Crystal record: Sb2CuTe4 (P3m1)

Sb2CuTe4 was built from Nb2AgTe4 (P3m1; itself a constructed crystal) by replacing Nb by Sb, then replacing Ag by Cu.

VASP relaxed the cell in r2SCAN+rVV10, with PBE PAW potentials (Cu, Sb, Te), a 500 eV cutoff, Gaussian smearing of 0.1 eV. That geometry also served for the hybrid HSE06 (VASP).

Computing times, on virtual CPUs of a shared Intel Xeon server
Method | k-points | One run
r2SCAN+rVV10 (VASP) | 11×11×3 | 5.7 min on 16 CPUs
r2SCAN (VASP) | 11×11×3 | 14 min on 2 CPUs
OFR2 (VASP) | 11×11×3 | 4.9 min on 2 CPUs
HSE06 (VASP) | 10×10×2 | 9 min on 16 CPUs
One run is the wall time to compute the 7-atom cell from scratch, at fixed geometry with those k-points, plus any analysis of its bands, orbitals and charges, which differs between methods. HSE06 (VASP) takes its exact exchange from every second k-point along each axis.

A machine-learned potential finds that this structure, once disturbed, distorts and gains at least 16 meV per atom. HSE06 tends to make a metal's bands too wide and its moments too large, so a GGA is often nearer to measurement. The density of states is a broadened average over interpolated bands, and can be 20% or more from the value at the Fermi level itself.

The crystal is trigonal (P3m1). Its primitive cell in POSCAR format:
Sb2CuTe4
1.0
4.0334 0 0
-2.0167 3.493 0
0 0 14.951
Sb Cu Te
2 1 4
Direct
0 0 0.2497
0.3333 0.6667 0.7118
0 0 0.0162
0 0 0.5813
0 0 0.8489
0.3333 0.6667 0.0855
0.3333 0.6667 0.3745

In r2SCAN+rVV10 it is unstable against its elements.

Property | r2SCAN+rVV10 | HSE06
Formation energy (eV/atom) | 0.046 | n/a
Volume per atom (Å³) | 30.09 | n/a
Density of states at E_F (states/eV per atom) | 0.44 | 0.35

It has no band gap in r2SCAN+rVV10, and the states at the Fermi level are mainly Te p. It has none in HSE06 either.